Relaxed point defects in Be2CdMgS4 (P21)

Each is one defect in a periodic cell, named by the atoms that it adds and removes. Nearby atoms may have rearranged, and its site needn't be the most stable one. Unless it was free, the lattice is the bulk crystal's, which may come from another functional.

P in place of one S atom (Be16Cd8Mg8PS31, charge +3), relaxed in HSE06:
64
Lattice="-6.4025 6.1253 7.5963 6.4025 6.1253 -7.5963 -6.4134 6.1253 -7.6054" pbc="T T T"
S -0.685 11.772 -12.547
S -3.474 11.314 -10.645
Be -3.634 9.207 -10.454
Be -3.631 15.367 -10.483
Be 2.735 9.148 -10.442
S 0.696 8.618 -10.243
S -2.537 8.55 -8.77
Be -0.511 9.109 -8.566
Mg -2.632 12.224 -8.546
S -0.47 11.174 -8.276
S -5.951 8.227 -6.94
S 0.357 8.223 -6.881
S -6.071 14.379 -6.887
Mg -3.753 9.238 -6.769
Mg 2.573 9.13 -6.725
Be -5.926 12.25 -6.698
Mg -3.789 15.295 -6.692
Be -5.909 6.128 -6.632
Be 0.484 6.158 -6.628
S -3.894 5.491 -6.484
S 2.525 5.557 -6.478
S -3.9 11.665 -6.517
Cd -7.213 9.306 -5.151
S -0.694 5.642 -4.964
S -0.711 11.734 -4.958
S -7.1 11.755 -4.992
Be -2.764 6.099 -4.798
Be 3.67 6.144 -4.756
Cd -0.581 9.219 -4.799
Be -2.752 12.275 -4.846
Cd -7.009 15.371 -4.732
S -2.969 8.25 -4.648
S 3.462 8.251 -4.592
S -2.947 14.356 -4.624
S -3.453 5.119 -3.075
Be -3.235 9.404 -3.064
S -3.457 11.374 -3.063
S -9.872 11.323 -3.046
Cd -5.854 12.237 -2.859
Cd -5.824 5.923 -2.802
Cd 0.62 6.124 -2.833
S 0.728 8.661 -2.676
S 0.732 2.523 -2.635
P -5.428 8.174 -1.537
S -3.31 8.456 -1.238
S -8.934 8.579 -1.173
S -2.5 2.443 -1.14
Be -0.456 3.061 -0.971
Mg -2.688 5.941 -0.939
Be 0.077 9.367 -0.914
Mg -9.096 12.263 -0.929
Mg -2.622 12.257 -0.918
Be -7.099 9.422 -0.806
S -0.406 5.184 -0.734
S -0.371 11.319 -0.721
S -6.831 11.397 -0.696
S -6.025 8.066 0.516
Be -5.951 5.903 0.949
S -3.898 5.459 1.123
Mg -3.884 9.29 1.093
Be -2.764 6.133 2.815
S -2.92 8.242 3.004
Cd -7.174 9.354 3.147
Cd -5.788 6.137 4.722

P in place of one S atom (Be16Cd8Mg8PS31, charge +2, atomic moments summing to 0.5 μB), relaxed in HSE06:
64
Lattice="-6.4025 6.1253 7.5963 6.4025 6.1253 -7.5963 -6.4134 6.1253 -7.6054" pbc="T T T"
S -0.767 11.666 -12.646
S -3.491 11.3 -10.634
Be -3.667 9.191 -10.462
Be -3.676 15.342 -10.454
Be 2.743 9.156 -10.419
S 0.686 8.629 -10.221
S -2.528 8.568 -8.759
S -2.562 14.662 -8.728
Be -0.5 9.191 -8.557
Mg -2.662 12.194 -8.516
S -0.407 11.317 -8.352
S -6.016 8.176 -6.992
S -6.007 14.321 -6.856
S 0.304 8.251 -6.85
Mg -3.85 9.208 -6.821
Be -5.95 6.076 -6.699
Mg 2.574 9.165 -6.688
Be -5.934 12.219 -6.651
Mg -3.821 15.268 -6.665
Be 0.435 6.14 -6.646
S -3.913 5.464 -6.504
S 2.469 5.536 -6.475
S -3.894 11.613 -6.455
S -0.743 5.623 -4.973
Cd -7.064 9.16 -4.954
S -7.114 11.673 -4.963
S -0.709 11.746 -4.999
Be -2.802 5.974 -4.811
Be 3.613 6.122 -4.773
Be -2.738 12.288 -4.79
Cd -7.026 15.255 -4.756
Cd -0.448 9.283 -4.705
S -3.171 8.182 -4.582
S 3.472 8.243 -4.573
S -2.919 14.38 -4.588
P -4.937 8.416 -3.429
S -3.469 5.15 -3.018
Cd -5.875 5.871 -2.962
S -9.905 11.302 -3.036
S -3.396 11.423 -2.967
Cd -5.8 12.228 -2.883
Cd 0.579 6.089 -2.845
S 0.692 2.539 -2.664
S 0.704 8.619 -2.605
Be -3.332 9.429 -2.602
S -2.537 2.467 -1.112
Be -0.495 3.061 -0.994
S -2.423 8.552 -1.033
Mg -2.622 6.072 -0.898
Be -0.41 9.176 -0.897
Mg -9.076 12.25 -0.946
Mg -2.572 12.294 -0.833
S -0.387 5.157 -0.711
S -6.831 11.304 -0.734
S -0.373 11.276 -0.75
Be -7.211 9.327 -0.521
S -5.99 8.253 0.657
Be -5.935 6.117 0.912
Mg -3.762 9.222 0.946
S -3.91 5.499 1.115
Be -2.776 6.111 2.826
Cd -6.988 9.206 2.841
S -2.947 8.219 3.01
Cd -5.818 6.15 4.735

P in place of one S atom (Be16Cd8Mg8PS31, charge +1), relaxed in HSE06:
64
Lattice="-6.4025 6.1253 7.5963 6.4025 6.1253 -7.5963 -6.4134 6.1253 -7.6054" pbc="T T T"
S -0.733 11.673 -12.606
S -3.491 11.308 -10.633
Be -3.672 9.197 -10.459
Be -3.672 15.339 -10.484
Be 2.745 9.129 -10.427
S 0.687 8.589 -10.221
S -2.541 8.574 -8.742
S -2.567 14.659 -8.734
Be -0.494 9.177 -8.564
Mg -2.649 12.178 -8.512
S -0.397 11.295 -8.369
S -6.048 8.187 -6.997
S -6.001 14.337 -6.865
S 0.317 8.253 -6.846
Mg -3.868 9.171 -6.762
Be -5.956 6.093 -6.681
Be 0.446 6.142 -6.652
Mg 2.599 9.17 -6.672
Be -5.946 12.231 -6.667
Mg -3.818 15.283 -6.667
S -3.905 5.476 -6.505
S 2.482 5.532 -6.469
S -3.903 11.6 -6.461
S -0.738 5.627 -4.985
S -7.139 11.712 -5.002
S -0.71 11.717 -5.004
Be -2.813 6.002 -4.78
Be 3.655 6.133 -4.767
Cd -6.943 9.188 -4.848
Be -2.738 12.27 -4.796
Cd -0.564 9.23 -4.71
Cd -7.01 15.281 -4.744
S 3.522 8.259 -4.582
S -2.916 14.358 -4.603
S -3.237 8.151 -4.546
P -5.06 8.43 -3.33
S -3.434 5.079 -3.03
S -9.901 11.309 -3.046
S -3.378 11.418 -2.967
Cd -5.782 6.053 -2.896
Cd 0.582 6.097 -2.856
Cd -5.793 12.183 -2.926
S 0.685 2.538 -2.676
S 0.696 8.63 -2.632
Be -3.393 9.405 -2.619
S -2.54 2.451 -1.114
Be -0.499 3.057 -0.996
S -2.421 8.559 -1.045
Mg -2.636 6.077 -0.94
Be -0.412 9.179 -0.908
Mg -9.073 12.254 -0.95
Mg -2.566 12.283 -0.834
S -0.394 5.165 -0.73
S -6.825 11.298 -0.743
S -0.363 11.278 -0.745
Be -7.204 9.318 -0.538
S -6 8.243 0.66
Be -5.945 6.092 0.9
Mg -3.762 9.213 0.93
S -3.911 5.508 1.098
Be -2.774 6.131 2.808
Cd -6.997 9.214 2.835
S -2.945 8.239 3.008
Cd -5.823 6.141 4.728

P in place of one S atom (Be16Cd8Mg8PS31, atomic moments summing to 0.5 μB), relaxed in HSE06:
64
Lattice="-6.4025 6.1253 7.5963 6.4025 6.1253 -7.5963 -6.4134 6.1253 -7.6054" pbc="T T T"
S -0.742 11.668 -12.624
S -3.487 11.294 -10.638
Be -3.66 9.182 -10.444
Be 2.755 9.186 -10.448
Be -3.678 15.308 -10.437
S 0.706 8.63 -10.242
S -2.526 8.573 -8.736
S -2.569 14.695 -8.721
Be -0.472 9.184 -8.568
Mg -2.618 12.226 -8.535
S -0.38 11.297 -8.38
S -6.014 8.221 -6.888
S 0.396 8.247 -6.893
S -6.013 14.331 -6.876
Be -5.946 6.104 -6.678
Be 0.457 6.137 -6.658
Mg -3.778 9.162 -6.684
Mg 2.626 9.17 -6.704
Be -5.93 12.214 -6.66
Mg -3.801 15.297 -6.681
S -3.902 5.502 -6.482
S 2.497 5.49 -6.503
S -3.884 11.615 -6.495
S -0.7 5.581 -4.978
S -7.101 11.657 -4.967
S -0.693 11.723 -5.016
Be -2.753 6.122 -4.776
Be 3.63 6.102 -4.794
Cd -0.582 9.194 -4.765
Be -2.745 12.254 -4.796
Cd -7.006 15.276 -4.753
Cd -7.034 9.107 -4.742
S -2.91 8.24 -4.589
S 3.442 8.218 -4.588
S -2.914 14.366 -4.601
S -3.49 5.167 -3.042
Cd -5.837 6.185 -2.952
S -9.894 11.294 -3.045
S -3.443 11.313 -3.037
Cd 0.587 6.112 -2.856
Cd -5.801 12.219 -2.851
Be -3.574 9.191 -2.808
S 0.7 2.515 -2.64
S 0.698 8.641 -2.64
P -5.639 8.665 -2.521
S -2.512 2.431 -1.137
S -2.461 8.549 -1.116
Be -0.475 3.052 -0.952
Be -6.98 9.276 -0.951
Mg -2.632 6.093 -0.946
Be -0.443 9.168 -0.941
Mg -2.613 12.226 -0.924
Mg -9.083 12.252 -0.937
S -0.394 5.16 -0.725
S -0.378 11.288 -0.746
S -6.851 11.358 -0.716
S -6.009 8.239 0.639
Be -5.929 6.112 0.885
Mg -3.768 9.159 0.885
S -3.883 5.499 1.099
Be -2.749 6.107 2.816
Cd -6.974 9.177 2.818
S -2.94 8.223 3.003
Cd -5.821 6.114 4.71

P in place of one S atom (Be16Cd8Mg8PS31, charge -1), loosely relaxed in HSE06:
64
Lattice="-6.4025 6.1253 7.5963 6.4025 6.1253 -7.5963 -6.4134 6.1253 -7.6054" pbc="T T T"
S -0.718 11.674 -12.596
S -3.479 11.305 -10.635
Be -3.646 15.302 -10.451
Be -3.662 9.191 -10.444
Be 2.732 9.171 -10.448
S 0.691 8.588 -10.238
S -2.532 8.557 -8.735
Be -0.473 9.165 -8.56
Mg -2.612 12.229 -8.526
S -0.397 11.265 -8.34
S -6.042 8.233 -6.895
S 0.414 8.232 -6.893
S -6.003 14.36 -6.887
Be -5.956 6.122 -6.666
Be 0.466 6.123 -6.665
Mg -3.805 9.147 -6.683
Mg 2.647 9.17 -6.695
Be -5.947 12.244 -6.678
Mg -3.785 15.3 -6.7
S -3.901 5.504 -6.49
S 2.509 5.481 -6.495
S -3.896 11.609 -6.496
S -0.699 5.585 -4.975
S -7.13 11.723 -5.02
S -0.696 11.705 -4.99
Be -2.757 6.121 -4.778
Be 3.661 6.121 -4.792
Cd -0.573 9.178 -4.77
Be -2.751 12.253 -4.792
Cd -6.937 9.154 -4.662
Cd -7.002 15.287 -4.747
S -2.903 8.236 -4.601
S 3.468 8.233 -4.603
S -2.936 14.363 -4.603
S -9.879 11.303 -3.053
S -3.486 5.145 -3.05
S -3.432 11.325 -3.039
Cd 0.593 6.127 -2.86
Cd -5.815 6.242 -2.867
Cd -5.825 12.14 -2.88
Be -3.648 9.191 -2.841
S 0.701 2.523 -2.63
P -5.684 8.69 -2.609
S 0.712 8.653 -2.639
S -2.519 2.425 -1.144
S -8.949 8.561 -1.126
S -2.469 8.56 -1.136
Mg -2.649 6.109 -0.965
Be -6.888 9.18 -0.956
Be -0.478 3.052 -0.95
Be -0.452 9.177 -0.947
Mg -9.052 12.231 -0.936
Mg -2.621 12.222 -0.925
S -0.406 5.173 -0.743
S -6.834 11.318 -0.705
S -0.382 11.296 -0.741
S -6.038 8.225 0.741
Be -5.943 6.108 0.914
Mg -3.798 9.146 0.86
S -3.891 5.501 1.091
Be -2.749 6.135 2.794
Cd -6.994 9.182 2.853
S -2.951 8.247 2.997
Cd -5.811 6.117 4.723
